Relaxed surfaces of AsLiCs2O3 (P21/m)

Miller indices refer to the conventional cell with roughly a = 7.3 Å, b = 5.9 Å, c = 8.4 Å, beta = 121.3°. A slab's termination, or an adsorbate's site, needn't be the most stable one. Unless it was free, the lattice is the bulk crystal's, which may come from another functional.

A (100) slab (4 As, 8 Cs, 4 Li and 12 O atoms), relaxed in r2SCAN:
28
Lattice="5.9627 0 0 0 8.2706 0 0 0 27.1223" pbc="T T F"
Cs 4.472 8.099 8.296
O 1.491 0.257 8.649
Cs 4.472 4.083 8.918
As 1.491 1.914 9.172
Li 1.491 7.08 9.821
O 0.111 1.984 10.291
O 2.87 1.984 10.291
O 3.115 6.426 10.482
O 5.83 6.426 10.482
Li 4.472 1.275 10.966
As 4.472 6.463 11.601
Cs 1.491 4.269 11.903
O 4.472 8.114 12.223
Cs 1.491 0.358 12.512
Cs 4.472 2.278 14.611
O 1.491 2.793 14.899
Cs 4.472 6.638 15.22
As 1.491 4.444 15.522
Li 1.491 1.361 16.157
O 0.133 4.481 16.64
O 2.848 4.481 16.64
O 3.093 0.652 16.831
O 5.851 0.652 16.831
Li 4.472 3.826 17.301
As 4.472 0.722 17.95
Cs 1.491 6.824 18.205
O 4.472 2.379 18.473
Cs 1.491 2.808 18.826
